Relaxed structures from a DFT study of these cases:
- tetrakis(tert-butoxo)hafnium adsorbed on a full inhibitor layer of butylphosphonic acid (bound by BuPO3H2 → PC4H10O3* + ½ H2; 5.7 per nm²) on bare Ru(0001)
- the reaction [C4H10O3P]H* + Hf(OtBu)4 → [C4H10O3P]Hf(OtBu)3* + tBuOH (Hf(OtBu)4 = tetrakis(tert-butoxo)hafnium) at a full inhibitor layer of butylphosphonic acid (bound by BuPO3H2 → PC4H10O3* + ½ H2; 5.7 per nm²) on bare Ru(0001)
- the reaction Hf(OtBu)4 → Hf(OtBu)3* + OtBu* (Hf(OtBu)4 = tetrakis(tert-butoxo)hafnium) at a full inhibitor layer of butylphosphonic acid (bound by BuPO3H2 → PC4H10O3* + ½ H2; 5.7 per nm²) on bare Ru(0001)
- the reaction Hf(OtBu)4 → C16H35HfO4* + H* (by C-H scission; Hf(OtBu)4 = tetrakis(tert-butoxo)hafnium) at a full inhibitor layer of butylphosphonic acid (bound by BuPO3H2 → PC4H10O3* + ½ H2; 5.7 per nm²) on bare Ru(0001)
- tetrakis(tert-butoxo)hafnium adsorbed on a full inhibitor layer of butylphosphonic acid (bound by BuPO3H2 → PC4H10O3* + ½ H2; 5.7 per nm²), less one molecule per cell, on bare Ru(0001)
- the reaction Hf(OtBu)4 → C16H35HfO4* + H* (by C-H scission; Hf(OtBu)4 = tetrakis(tert-butoxo)hafnium) at a full inhibitor layer of butylphosphonic acid (bound by BuPO3H2 → PC4H10O3* + ½ H2; 5.7 per nm²), less one molecule per cell, on bare Ru(0001)
- the reaction Hf(OtBu)4 → Hf(OtBu)3* + OtBu* (Hf(OtBu)4 = tetrakis(tert-butoxo)hafnium) at a full inhibitor layer of butylphosphonic acid (bound by BuPO3H2 → PC4H10O3* + ½ H2; 5.7 per nm²), less one molecule per cell, on bare Ru(0001)

They can include metastable forms and reference structures, such as a clean host or a free molecule. Learned potentials proposed many of the starting structures, and made any amorphous part.

A slab (C52H126HfO31P9Ru100), relaxed in r2SCAN+rVV10 with the first 50 atoms held:
319
Lattice="13.485 0 0 -6.7425 11.6784 0 0 0 37.5" pbc="T T F"
Ru 0 1.557 6
Ru 2.697 1.557 6
Ru 5.394 1.557 6
Ru 8.091 1.557 6
Ru 10.788 1.557 6
Ru -1.349 3.893 6
Ru 1.348 3.893 6
Ru 4.045 3.893 6
Ru 6.742 3.893 6
Ru 9.439 3.893 6
Ru -2.697 6.229 6
Ru 0 6.229 6
Ru 2.697 6.229 6
Ru 5.394 6.229 6
Ru 8.091 6.229 6
Ru -4.046 8.564 6
Ru -1.349 8.564 6
Ru 1.348 8.564 6
Ru 4.045 8.564 6
Ru 6.742 8.564 6
Ru -5.394 10.9 6
Ru -2.697 10.9 6
Ru 0 10.9 6
Ru 2.697 10.9 6
Ru 5.394 10.9 6
Ru 1.348 0.779 8.126
Ru 4.045 0.779 8.126
Ru 6.742 0.779 8.126
Ru 9.439 0.779 8.126
Ru 12.136 0.779 8.126
Ru 0 3.114 8.126
Ru 2.697 3.114 8.126
Ru 5.394 3.114 8.126
Ru 8.091 3.114 8.126
Ru 10.788 3.114 8.126
Ru -1.349 5.45 8.126
Ru 1.348 5.45 8.126
Ru 4.045 5.45 8.126
Ru 6.742 5.45 8.126
Ru 9.439 5.45 8.126
Ru -2.697 7.786 8.126
Ru 0 7.786 8.126
Ru 2.697 7.786 8.126
Ru 5.394 7.786 8.126
Ru 8.091 7.786 8.126
Ru -4.046 10.121 8.126
Ru -1.349 10.121 8.126
Ru 1.348 10.121 8.126
Ru 4.045 10.121 8.126
Ru 6.742 10.121 8.126
Ru 5.4 1.552 10.242
Ru 10.786 1.553 10.246
Ru 4.04 3.897 10.249
Ru 5.393 6.23 10.249
Ru 0.003 1.56 10.253
Ru 2.699 1.559 10.25
Ru 8.093 1.561 10.258
Ru -1.346 3.9 10.267
Ru 1.345 3.9 10.26
Ru 6.755 3.892 10.254
Ru 9.427 3.893 10.264
Ru -2.697 6.226 10.272
Ru -0.002 6.224 10.267
Ru 2.687 6.233 10.268
Ru 8.091 6.232 10.257
Ru -4.048 8.559 10.258
Ru -1.347 8.564 10.256
Ru 1.353 8.561 10.265
Ru 4.045 8.562 10.259
Ru 6.741 8.564 10.258
Ru -5.394 10.898 10.259
Ru -2.691 10.896 10.252
Ru 0.01 10.898 10.256
Ru 2.706 10.889 10.258
Ru 5.395 10.896 10.26
Ru 1.363 0.781 12.291
Ru 4.063 0.782 12.269
Ru 6.738 0.774 12.284
Ru 9.44 0.751 12.27
Ru 12.129 0.79 12.27
Ru 0.002 3.104 12.3
Ru 2.689 3.115 12.28
Ru 5.386 3.108 12.253
Ru 8.087 3.089 12.329
Ru 10.782 3.105 12.274
Ru 6.734 5.442 12.281
Ru 9.419 5.442 12.294
Ru -1.359 5.457 12.334
Ru 1.338 5.458 12.315
Ru 4.04 5.465 12.291
Ru -2.691 7.793 12.29
Ru 0 7.781 12.284
Ru 2.717 7.803 12.321
Ru 5.397 7.779 12.254
Ru 8.076 7.789 12.302
Ru -4.036 10.122 12.28
Ru -1.314 10.137 12.287
Ru 1.375 10.109 12.281
Ru 4.065 10.091 12.32
Ru 6.745 10.114 12.301
O 9.325 0.604 14.332
O 4.063 0.787 14.372
O 12.037 0.799 14.351
O 0.068 3.108 14.443
O 2.602 3.143 14.393
O 5.197 3.2 14.432
O 1.306 5.334 14.43
O 6.622 5.258 14.37
O 9.413 5.287 14.399
O -0.113 7.771 14.363
O 8.154 7.894 14.4
O -3.932 10.203 14.427
O 1.519 0.622 14.482
O 8.065 2.849 14.518
O 10.894 3.199 14.485
O 4.092 5.482 14.521
O -2.585 8.098 14.519
O 4.311 10.043 14.491
O -1.107 10.141 14.454
O 6.794 0.737 14.57
H -1.628 2.947 14.605
H 4.268 2.861 14.58
O -1.521 5.473 14.553
O 3.027 7.732 14.603
H -3.258 8.857 14.602
O 6.726 10.438 14.598
H -6.046 11.264 14.589
H 3.424 6.803 14.722
H -0.171 11.457 14.761
P 1.332 3.863 14.883
P 5.337 4.723 14.944
P -1.141 8.699 14.947
P 5.307 11.091 14.943
P -3.857 11.669 14.888
P 8.206 1.411 14.954
P 10.712 4.748 14.961
H 5.534 8.464 15.073
H 8.09 5.684 15.611
H 1.148 6.501 15.602
O 1.566 9.587 15.567
P 7.498 7.685 15.708
O 5.915 7.778 15.663
P 2.26 8.321 15.874
O 7.835 6.295 16.354
O 1.428 7.073 16.379
H 12.089 1.744 16.594
C 8.535 1.221 16.717
C 1.455 3.865 16.685
C 5.488 4.42 16.705
C 10.421 4.515 16.729
H 7.756 9.798 16.692
C 5.205 11.302 16.737
C -3.799 11.646 16.691
H 9.599 1.488 16.766
H 3.398 2.072 16.818
H 6.534 4.112 16.766
H 9.384 4.162 16.757
C -1.217 8.653 16.75
H 8.49 0.136 16.876
H 4.909 3.513 16.899
H 2.342 4.464 16.922
H -4.333 8.767 16.937
H 1.656 2.836 16.985
H -0.096 5.321 16.998
H -2.265 8.447 16.987
C 8.059 8.794 16.984
H 4.263 9.021 16.97
H -3.322 10.716 17.005
H 4.137 11.226 16.967
H -4.839 11.581 17.024
H 0.084 1.015 17.14
H 11.028 3.67 17.062
H -0.652 7.771 17.061
H -1.21 10.783 17.112
C 12.479 0.963 17.25
H -0.577 3.656 17.208
H 5.694 10.456 17.229
H -3.446 6.552 17.316
C 3.372 8.483 17.276
H 4.694 1.039 17.352
C 3.606 1.156 17.375
C 0.222 4.366 17.417
H 5.456 6.458 17.449
H 0.318 10.005 17.416
C -0.758 9.879 17.531
H 7.751 3.037 17.584
H 3.683 7.478 17.556
C -2.883 5.689 17.677
H -1.834 5.986 17.708
C 7.783 1.97 17.81
C 5.195 5.456 17.78
H 6.744 1.63 17.867
H 4.12 5.462 17.994
H 2.535 10.227 18.233
H 6.484 8.52 18.435
C 7.579 8.452 18.392
C 2.715 9.173 18.472
H 7.83 7.414 18.631
C 12.055 1.24 18.691
H 1.732 8.733 18.677
H 10.979 1.071 18.754
C 3.098 1.279 18.806
H 2.009 1.401 18.771
H 7.038 5.262 18.824
H -1.271 2.299 18.921
C 0.39 4.494 18.933
C 5.975 5.11 19.041
H 2.185 5.738 18.986
H 0.679 6.636 19.006
C -1.133 9.744 19.002
C 8.492 1.777 19.149
H 9.472 2.256 19.076
H 3.495 3.387 19.115
H 9.056 5.151 19.065
C 10.137 5.33 19.082
H -2.22 9.617 19.084
H -5.492 10.418 19.148
H 5.861 4.045 19.248
H 3.274 0.331 19.33
H 8.688 0.708 19.287
H 0.869 3.588 19.326
H 5.67 0.185 19.407
H 10.593 4.377 19.377
H -0.604 4.528 19.393
C 1.164 5.729 19.377
H -0.698 8.82 19.406
H -4.202 9.276 19.399
C -5.292 9.382 19.43
H 4.608 9.346 19.463
H 5.891 11.007 19.534
C 3.706 2.425 19.592
H 4.79 2.319 19.658
C 3.581 9.062 19.72
C 12.737 0.392 19.752
H 0.318 0.616 19.825
H -3.42 7.368 19.801
C -0.694 10.934 19.837
H 0.395 11.007 19.87
H 3.629 8.01 20.02
C -3.008 6.403 20.103
H 5.713 6.979 20.113
H -1.924 6.527 20.197
C 5.565 5.909 20.265
C 7.783 2.323 20.379
H 7.739 3.414 20.366
H 6.763 1.945 20.465
H 4.509 5.749 20.495
H 1.215 5.79 20.468
H 3.314 2.465 20.61
H 3.102 10.974 20.623
H 12.296 0.563 20.737
C 7.695 9.116 20.842
H 6.608 9.222 20.904
C 3.094 9.911 20.884
H -1.057 10.869 20.864
H 6.145 5.616 21.145
H -3.4 6.172 21.095
H 7.945 8.1 21.158
H 2.072 9.645 21.166
H 8.317 2.026 21.285
H 10.796 2.652 21.282
H -2.01 4.275 21.491
H -5.347 9.809 21.559
H -0.976 2.853 21.701
H -2.33 8.571 21.686
H 2.738 4.486 21.752
H 3.726 9.781 21.766
C 11.505 3.25 21.862
H 2.79 7.016 22.017
H 0.109 8.726 22.2
H 4.253 4.29 22.647
H -2.749 10.001 22.647
C 3.169 4.375 22.748
C -2.582 8.922 22.688
H 4.343 6.88 22.857
C 3.26 6.876 22.991
H -3.51 8.44 22.999
H 9.005 3.279 23.08
H -0.168 10.234 23.093
H 2.784 3.454 23.189
H 9.767 4.872 23.246
C -0.133 9.146 23.179
C 11.165 3.231 23.348
H 10.514 1.163 23.401
C 9.787 3.838 23.598
C 2.783 5.568 23.616
H 2.984 7.719 23.628
H 12.239 1.399 23.738
O 1.372 5.609 23.691
O -1.348 7.171 23.736
C -1.464 8.583 23.667
C 11.24 1.811 23.898
H 0.668 8.88 23.874
O -1.362 4.023 24.024
Hf -0.398 5.641 24.438
H 9.566 3.834 24.668
H 11.032 1.809 24.969
C 3.34 5.412 25.028
H 4.432 5.408 25.022
C -1.795 9.106 25.062
H -1.878 10.195 25.063
H -2.742 8.684 25.405
H 2.992 4.475 25.468
H 2.996 6.235 25.657
H -1.014 8.814 25.768
O -0.229 5.842 26.338
H -0.432 3.451 27.44
H -2.43 4.959 27.53
H 1.191 4.106 27.723
C -0.374 5.591 27.721
H -2.223 6.699 27.803
C 0.141 4.185 28.011
C -1.853 5.709 28.076
H 1.496 6.564 28.185
H 0.087 7.636 28.235
C 0.446 6.634 28.474
H 0.054 3.946 29.073
H -2.014 5.558 29.145
H 0.371 6.486 29.553

A slab (C48H116HfO28P8Ru100), relaxed in r2SCAN+rVV10 with the first 50 atoms held:
301
Lattice="13.485 0 0 -6.7425 11.6784 0 0 0 35" pbc="T T F"
Ru 0 1.557 6
Ru 2.697 1.557 6
Ru 5.394 1.557 6
Ru 8.091 1.557 6
Ru 10.788 1.557 6
Ru -1.349 3.893 6
Ru 1.348 3.893 6
Ru 4.045 3.893 6
Ru 6.742 3.893 6
Ru 9.439 3.893 6
Ru -2.697 6.229 6
Ru 0 6.229 6
Ru 2.697 6.229 6
Ru 5.394 6.229 6
Ru 8.091 6.229 6
Ru -4.046 8.564 6
Ru -1.349 8.564 6
Ru 1.348 8.564 6
Ru 4.045 8.564 6
Ru 6.742 8.564 6
Ru -5.394 10.9 6
Ru -2.697 10.9 6
Ru 0 10.9 6
Ru 2.697 10.9 6
Ru 5.394 10.9 6
Ru 1.348 0.779 8.126
Ru 4.045 0.779 8.126
Ru 6.742 0.779 8.126
Ru 9.439 0.779 8.126
Ru 12.136 0.779 8.126
Ru 0 3.114 8.126
Ru 2.697 3.114 8.126
Ru 5.394 3.114 8.126
Ru 8.091 3.114 8.126
Ru 10.788 3.114 8.126
Ru -1.349 5.45 8.126
Ru 1.348 5.45 8.126
Ru 4.045 5.45 8.126
Ru 6.742 5.45 8.126
Ru 9.439 5.45 8.126
Ru -2.697 7.786 8.126
Ru 0 7.786 8.126
Ru 2.697 7.786 8.126
Ru 5.394 7.786 8.126
Ru 8.091 7.786 8.126
Ru -4.046 10.121 8.126
Ru -1.349 10.121 8.126
Ru 1.348 10.121 8.126
Ru 4.045 10.121 8.126
Ru 6.742 10.121 8.126
Ru 5.402 1.555 10.246
Ru 10.778 1.553 10.241
Ru 0 6.227 10.24
Ru 0.002 1.565 10.25
Ru 2.698 1.563 10.254
Ru 8.099 1.558 10.264
Ru -1.354 3.892 10.257
Ru 1.343 3.898 10.259
Ru 4.042 3.894 10.257
Ru 6.753 3.896 10.264
Ru 9.432 3.897 10.262
Ru -2.704 6.224 10.258
Ru 2.696 6.227 10.257
Ru 5.4 6.229 10.253
Ru 8.091 6.23 10.255
Ru -4.052 8.559 10.262
Ru -1.351 8.561 10.254
Ru 1.349 8.561 10.272
Ru 4.049 8.571 10.253
Ru 6.744 8.565 10.263
Ru -5.397 10.899 10.263
Ru -2.693 10.895 10.253
Ru 0.018 10.888 10.271
Ru 2.697 10.889 10.281
Ru 5.394 10.899 10.262
Ru 1.358 0.791 12.292
Ru 4.062 0.784 12.268
Ru 6.74 0.768 12.276
Ru 9.444 0.769 12.311
Ru 12.124 0.819 12.259
Ru -0.028 3.126 12.3
Ru 2.679 3.124 12.295
Ru 5.387 3.108 12.27
Ru 8.1 3.113 12.32
Ru 10.771 3.148 12.275
Ru -1.389 5.431 12.273
Ru 6.757 5.444 12.316
Ru 9.466 5.431 12.279
Ru 1.336 5.471 12.295
Ru 4.05 5.458 12.293
Ru -2.718 7.764 12.294
Ru -0.031 7.751 12.282
Ru 2.74 7.786 12.285
Ru 5.401 7.79 12.254
Ru 8.078 7.78 12.318
Ru -4.044 10.127 12.282
Ru -1.326 10.12 12.285
Ru 4.074 10.116 12.325
Ru 6.739 10.123 12.312
Ru 1.373 10.065 12.35
O 12.029 0.922 14.311
O 4.061 0.791 14.365
O 8.008 2.907 14.442
O -0.012 3.246 14.397
O 2.549 3.201 14.428
O 1.289 5.413 14.415
O -0.347 7.587 14.363
O 8.111 7.899 14.432
O -1.179 10.062 14.425
O -3.977 10.23 14.426
O 1.518 0.677 14.485
O 6.786 0.728 14.498
O 9.343 0.718 14.459
O 5.172 3.199 14.493
O 6.634 5.234 14.485
O 3.235 7.785 14.473
O 4.274 10.185 14.514
H 4.235 2.871 14.612
O 4.103 5.493 14.552
O -2.733 8.064 14.576
H -3.392 8.834 14.629
H -6.081 11.323 14.622
H 3.565 6.84 14.695
O 1.508 9.57 14.739
O 6.68 10.529 14.661
H -0.126 11.454 14.716
P 2.868 0.017 14.883
P 8.145 1.49 14.944
P 1.265 3.932 14.87
P -1.272 8.631 14.934
P 5.316 4.71 15.015
P 5.273 11.237 14.955
H 5.586 8.558 15.076
H 1.264 6.589 15.435
P 2.247 8.512 15.49
H 7.553 5.671 15.691
O 5.911 7.905 15.731
P 7.494 7.738 15.766
O 1.503 7.29 16.135
O 7.77 6.337 16.414
H -0.883 1.92 16.477
C 8.091 1.56 16.739
C 1.29 3.985 16.671
C -1.213 8.691 16.739
H -5.611 9.845 16.669
C 5.171 11.583 16.725
C -3.768 11.676 16.682
H 3.213 2.131 16.813
H 8.692 3.623 16.752
C 5.39 4.475 16.802
H -0.151 5.61 16.773
H 10.861 0.145 16.905
H 2.247 4.46 16.922
H 4.133 8.962 16.858
H 2.949 10.25 16.871
H -1.13 10.851 16.854
H 7.042 1.716 17.02
H 10.007 2.519 17.032
H 1.339 2.958 17.043
H 4.802 3.575 16.996
H 6.432 4.191 16.992
H -4.283 8.738 16.985
C 8.114 8.842 17.013
C 3.067 9.171 16.953
H -3.218 10.78 16.981
H 0.342 0.844 17.089
H -0.627 7.834 17.077
H -2.237 8.53 17.093
H 0.405 10.075 17.107
H -4.782 11.548 17.064
H 8.391 0.59 17.151
C 12.765 1.093 17.174
H 4.672 1.23 17.154
C 3.587 1.235 17.316
C 8.954 2.7 17.278
H 5.15 6.575 17.339
C -0.661 9.987 17.334
H 5.398 10.678 17.294
H -0.734 4.1 17.424
C 0.151 4.74 17.361
C 4.96 5.588 17.761
H 3.877 5.527 17.916
C 2.563 8.676 18.309
H 2.845 7.63 18.448
C 7.59 8.594 18.426
H 1.471 8.698 18.352
H 6.538 8.9 18.486
C 12.449 1.53 18.605
H 1.442 5.882 18.612
H 11.398 1.834 18.654
C 0.604 5.19 18.749
H 7.615 7.526 18.654
C 3.268 1.301 18.805
H -0.45 2.426 18.84
C 8.786 2.908 18.776
H 9.217 5.029 18.761
C -0.894 10.036 18.838
H 2.178 1.339 18.928
H 6.744 5.673 18.942
H 7.72 3.037 18.999
H 10.626 4.011 19.024
H -1.972 9.989 19.033
H 6.046 0.506 19.057
H 3.494 3.432 19.115
C 5.681 5.461 19.102
H -0.953 6.677 19.052
H -5.025 10.405 19.204
H 2.939 10.578 19.25
H 3.593 0.372 19.289
H 9.1 2.008 19.32
H 4.982 2.502 19.289
C 9.566 4.121 19.26
H 1.008 4.325 19.291
H -0.475 9.132 19.292
H 5.632 4.428 19.45
H -4.042 8.978 19.426
C 3.128 9.515 19.45
H 0.781 11.293 19.405
C 3.908 2.491 19.49
C -5.075 9.344 19.468
H 4.22 9.408 19.468
H 5.395 11.243 19.487
C -0.307 11.268 19.508
C -0.47 5.859 19.594
H 0.283 0.199 19.702
C 12.711 0.475 19.67
H -1.253 5.153 19.88
H 5.132 7.419 19.863
C 5.106 6.372 20.174
H 9.478 4.268 20.339
H 4.062 6.113 20.376
H -0.046 6.274 20.511
H 3.77 2.465 20.572
H -0.548 11.293 20.575
H 12.438 0.839 20.663
C 2.55 9.135 20.806
H 1.468 9.29 20.823
H 1.285 2.199 20.93
C 7.866 9.186 20.879
H 6.844 9.568 20.95
H 6.441 2.511 20.975
H 2.736 8.082 21.029
H 5.658 6.29 21.112
H 7.843 8.132 21.172
H -1.227 8.738 21.325
H -2.949 8.338 21.423
H 8.029 0.701 21.626
H 1.9 3.709 21.621
H 7.505 3.797 21.565
H -5.004 9.725 21.603
H 2.985 9.732 21.61
C 1.225 2.868 21.789
C 6.716 3.098 21.851
H 0.204 3.253 21.856
C -2.001 8.308 21.962
H 9.191 1.905 22.207
H 5.841 3.669 22.172
H -1.746 7.264 22.158
H 0.722 0.251 22.463
C 8.333 1.291 22.492
O 2.928 1.618 22.907
O -2.476 10.432 22.948
C 7.176 2.167 22.966
C 1.609 2.125 23.064
H 8.64 0.608 23.287
C 0.672 0.945 23.304
O 6.091 1.324 23.311
C -2.107 9.094 23.262
H -0.005 9.59 23.34
H -0.362 1.278 23.418
H -4.146 8.493 23.639
Hf 4.362 0.557 23.663
H 8.416 3.627 23.979
C -0.757 9.116 23.976
H 2.31 3.887 24.094
H 0.964 0.411 24.212
C 7.58 2.961 24.203
H -0.419 8.105 24.219
C -3.188 8.501 24.162
C 1.597 3.076 24.258
H 0.606 3.51 24.404
H -2.94 7.477 24.449
H 6.741 3.566 24.553
H -0.83 9.684 24.909
H 7.88 2.284 25.005
H -3.292 9.102 25.067
H 1.881 2.541 25.166
O 4.102 0.442 25.558
H 6.449 0.197 26.729
H 5.951 1.894 26.782
C 4.321 0.487 26.956
H 3.524 2.489 27.129
H -2.002 10.046 27.084
C 5.767 0.904 27.205
H -3.71 10.466 27.3
H 2.324 1.205 27.352
C -2.687 10.774 27.524
C 3.354 1.5 27.559
H 5.988 0.934 28.273
H 3.485 1.565 28.641
H -2.55 10.766 28.607

A slab (C48H116HfO28P8Ru100), relaxed in r2SCAN+rVV10 with the first 50 atoms held:
301
Lattice="13.485 0 0 -6.7425 11.6784 0 0 0 35" pbc="T T F"
Ru 0 1.557 6
Ru 2.697 1.557 6
Ru 5.394 1.557 6
Ru 8.091 1.557 6
Ru 10.788 1.557 6
Ru -1.349 3.893 6
Ru 1.348 3.893 6
Ru 4.045 3.893 6
Ru 6.742 3.893 6
Ru 9.439 3.893 6
Ru -2.697 6.229 6
Ru 0 6.229 6
Ru 2.697 6.229 6
Ru 5.394 6.229 6
Ru 8.091 6.229 6
Ru -4.046 8.564 6
Ru -1.349 8.564 6
Ru 1.348 8.564 6
Ru 4.045 8.564 6
Ru 6.742 8.564 6
Ru -5.394 10.9 6
Ru -2.697 10.9 6
Ru 0 10.9 6
Ru 2.697 10.9 6
Ru 5.394 10.9 6
Ru 1.348 0.779 8.126
Ru 4.045 0.779 8.126
Ru 6.742 0.779 8.126
Ru 9.439 0.779 8.126
Ru 12.136 0.779 8.126
Ru 0 3.114 8.126
Ru 2.697 3.114 8.126
Ru 5.394 3.114 8.126
Ru 8.091 3.114 8.126
Ru 10.788 3.114 8.126
Ru -1.349 5.45 8.126
Ru 1.348 5.45 8.126
Ru 4.045 5.45 8.126
Ru 6.742 5.45 8.126
Ru 9.439 5.45 8.126
Ru -2.697 7.786 8.126
Ru 0 7.786 8.126
Ru 2.697 7.786 8.126
Ru 5.394 7.786 8.126
Ru 8.091 7.786 8.126
Ru -4.046 10.121 8.126
Ru -1.349 10.121 8.126
Ru 1.348 10.121 8.126
Ru 4.045 10.121 8.126
Ru 6.742 10.121 8.126
Ru 5.402 1.552 10.244
Ru 10.778 1.553 10.24
Ru -0.001 6.228 10.24
Ru 0.002 1.565 10.25
Ru 2.698 1.564 10.256
Ru 8.099 1.558 10.262
Ru -1.354 3.892 10.256
Ru 1.344 3.897 10.26
Ru 4.04 3.893 10.256
Ru 6.754 3.898 10.261
Ru 9.432 3.898 10.261
Ru -2.705 6.225 10.259
Ru 2.696 6.227 10.257
Ru 5.4 6.228 10.254
Ru 8.091 6.231 10.257
Ru -4.053 8.561 10.264
Ru -1.351 8.562 10.254
Ru 1.349 8.56 10.272
Ru 4.048 8.57 10.253
Ru 6.744 8.564 10.265
Ru -5.397 10.899 10.263
Ru -2.693 10.896 10.254
Ru 0.019 10.888 10.271
Ru 2.698 10.888 10.28
Ru 5.394 10.898 10.262
Ru 1.357 0.794 12.293
Ru 4.062 0.789 12.27
Ru 6.742 0.768 12.274
Ru 9.445 0.767 12.309
Ru 12.123 0.817 12.259
Ru -0.033 3.127 12.298
Ru 2.676 3.127 12.304
Ru 5.391 3.105 12.259
Ru 8.102 3.113 12.317
Ru 10.771 3.149 12.274
Ru -1.391 5.432 12.273
Ru 6.754 5.443 12.319
Ru 9.465 5.432 12.28
Ru 1.332 5.473 12.294
Ru 4.048 5.452 12.291
Ru -2.719 7.766 12.296
Ru -0.033 7.753 12.282
Ru 2.74 7.782 12.285
Ru 5.401 7.788 12.255
Ru 8.078 7.781 12.322
Ru -4.042 10.133 12.284
Ru -1.326 10.124 12.285
Ru 4.075 10.113 12.325
Ru 6.74 10.122 12.312
Ru 1.375 10.063 12.35
O 12.028 0.914 14.31
O 4.054 0.84 14.391
O 8.041 2.907 14.436
O 2.513 3.212 14.422
O -0.052 3.264 14.392
O 1.258 5.423 14.412
O -0.352 7.598 14.362
O 8.114 7.906 14.44
O -1.176 10.075 14.426
O -3.957 10.26 14.426
O 1.51 0.692 14.489
O 6.794 0.736 14.5
O 9.349 0.702 14.457
O 5.247 3.147 14.462
O 6.605 5.214 14.489
O 4.082 5.439 14.534
O 3.241 7.765 14.477
O 4.281 10.172 14.515
O -2.734 8.074 14.579
H -3.396 8.834 14.637
H -6.084 11.319 14.627
H 4.465 2.563 14.656
H 3.55 6.816 14.695
O 1.519 9.558 14.737
O 6.684 10.526 14.666
H -0.114 11.46 14.715
P 2.86 0.043 14.894
P 8.162 1.49 14.941
P 1.235 3.938 14.865
P -1.272 8.644 14.935
P 5.291 4.655 15.002
P 5.273 11.231 14.956
H 5.579 8.559 15.07
H 1.254 6.576 15.424
P 2.248 8.496 15.491
H 7.504 5.661 15.677
O 5.903 7.901 15.72
P 7.484 7.729 15.767
O 1.496 7.278 16.13
O 7.744 6.321 16.403
H -0.844 1.899 16.464
C 2.959 -0.001 16.692
C 8.108 1.57 16.737
H 8.645 3.651 16.744
C 1.262 3.986 16.668
C -1.212 8.706 16.74
H -5.619 9.83 16.678
C 5.162 11.58 16.725
C 5.351 4.424 16.787
H -0.161 5.624 16.795
H 10.851 0.15 16.892
H 3.181 2.13 16.863
H 2.224 4.452 16.915
H 4.13 8.94 16.871
H 2.948 10.232 16.879
H -1.125 10.866 16.853
H 7.057 1.702 17.022
H 9.999 2.588 16.994
H 1.306 2.956 17.033
H 4.762 3.527 16.989
H 6.393 4.149 16.989
H -4.3 8.718 17.016
C 8.097 8.825 17.025
C 3.064 9.152 16.958
H -3.232 10.78 16.977
H 0.334 0.811 17.147
H -0.629 7.848 17.079
H -2.237 8.548 17.094
H 0.409 10.087 17.112
H -4.799 11.538 17.064
H 8.434 0.612 17.155
C 12.76 1.084 17.182
H 4.647 1.231 17.191
C 3.562 1.228 17.35
C 8.945 2.735 17.262
H 5.105 6.532 17.284
C -0.659 10.001 17.335
H 5.374 10.673 17.297
H -0.757 4.113 17.432
C 0.134 4.745 17.372
C 4.912 5.554 17.724
H 3.827 5.494 17.872
H 1.452 8.668 18.335
C 2.544 8.652 18.307
H 2.828 7.606 18.446
C 7.543 8.579 18.426
H 6.474 8.825 18.444
C 12.395 1.556 18.59
H 11.354 1.895 18.581
H 1.445 5.858 18.631
H 7.622 7.519 18.681
C 3.244 1.266 18.839
H -0.486 2.435 18.839
C 8.802 2.932 18.764
H 9.156 5.068 18.759
C 0.594 5.18 18.763
C -0.897 10.052 18.838
H 6.688 5.652 18.914
H 2.154 1.301 18.967
H 7.737 3.025 19.011
H 10.608 4.098 18.965
H -1.978 10.012 19.025
H 6.057 0.52 19.059
C 5.623 5.449 19.071
H -0.949 6.682 19.059
H 3.475 3.392 19.18
C 9.553 4.168 19.237
H -5.213 10.458 19.183
H 3.571 0.33 19.307
H 9.158 2.041 19.296
H 4.962 2.457 19.346
H 0.983 4.307 19.305
H -0.486 9.144 19.294
H 2.889 10.551 19.263
H 5.565 4.423 19.436
H 0.782 11.295 19.417
C 3.887 2.445 19.542
H -4.151 9.103 19.486
C -5.206 9.404 19.477
H 4.179 9.394 19.491
C 3.088 9.489 19.459
C -0.307 11.28 19.514
H 5.271 11.277 19.459
C -0.471 5.865 19.607
C 12.569 0.511 19.682
H 0.135 0.239 19.807
H 5.094 7.425 19.798
H -1.258 5.169 19.904
C 5.046 6.383 20.121
H 9.493 4.299 20.32
H 3.996 6.144 20.312
H -0.041 6.288 20.519
H 12.212 0.883 20.644
H 3.748 2.401 20.624
H -0.554 11.31 20.579
C 2.495 9.094 20.804
H 1.409 9.221 20.801
C 7.686 9.251 20.869
H 6.64 9.569 20.885
H 1.341 2.38 20.996
H 6.497 2.907 20.983
H 2.704 8.046 21.032
H 5.583 6.305 21.07
H 7.716 8.206 21.194
H -1.583 8.861 21.188
H 8.095 1.037 21.419
H -3.25 8.45 21.618
H 2.899 9.702 21.617
H -5.252 9.849 21.601
H 7.552 4.119 21.727
H 2.923 4.237 21.672
C 6.768 3.384 21.925
C 0.906 2.4 21.997
H 0.046 3.074 21.984
C -2.221 8.464 21.978
H 9.254 2.162 22.148
H 0.56 1.394 22.238
H -1.912 7.436 22.185
H 5.889 3.905 22.31
C 8.394 1.519 22.351
C 2.48 4.238 22.669
H 1.677 4.978 22.687
C 7.23 2.325 22.919
H -0.032 9.837 22.918
O -2.548 10.646 22.901
O 3.021 1.928 22.98
C 1.945 2.851 23.017
H 8.696 0.745 23.06
O 6.151 1.438 23.146
C -2.111 9.329 23.226
H 3.246 4.54 23.388
Hf 4.416 0.765 23.625
C -0.659 9.396 23.697
H -0.271 8.402 23.932
H -4.049 8.763 23.989
H 8.462 3.64 24.129
C 7.614 2.963 24.25
C -3.013 8.788 24.332
C 1.352 2.843 24.423
H 0.51 3.535 24.497
H -2.718 7.777 24.622
H -0.577 10.013 24.598
H 1.002 1.84 24.677
H 6.771 3.532 24.65
H 7.885 2.19 24.972
H 2.11 3.139 25.152
H -2.956 9.434 25.212
O 4.324 0.658 25.53
H 5.737 2.47 26.835
H 6.5 0.07 26.883
C 4.449 0.74 26.936
H 4.011 2.855 26.955
H -1.425 10.446 27.093
H 2.323 0.994 27.203
C 4.795 2.18 27.304
H -3.878 10.988 27.258
C -1.179 11.472 27.371
C 3.116 0.33 27.552
H 4.894 2.295 28.385
H -1.032 11.512 28.452
H 3.158 0.378 28.642
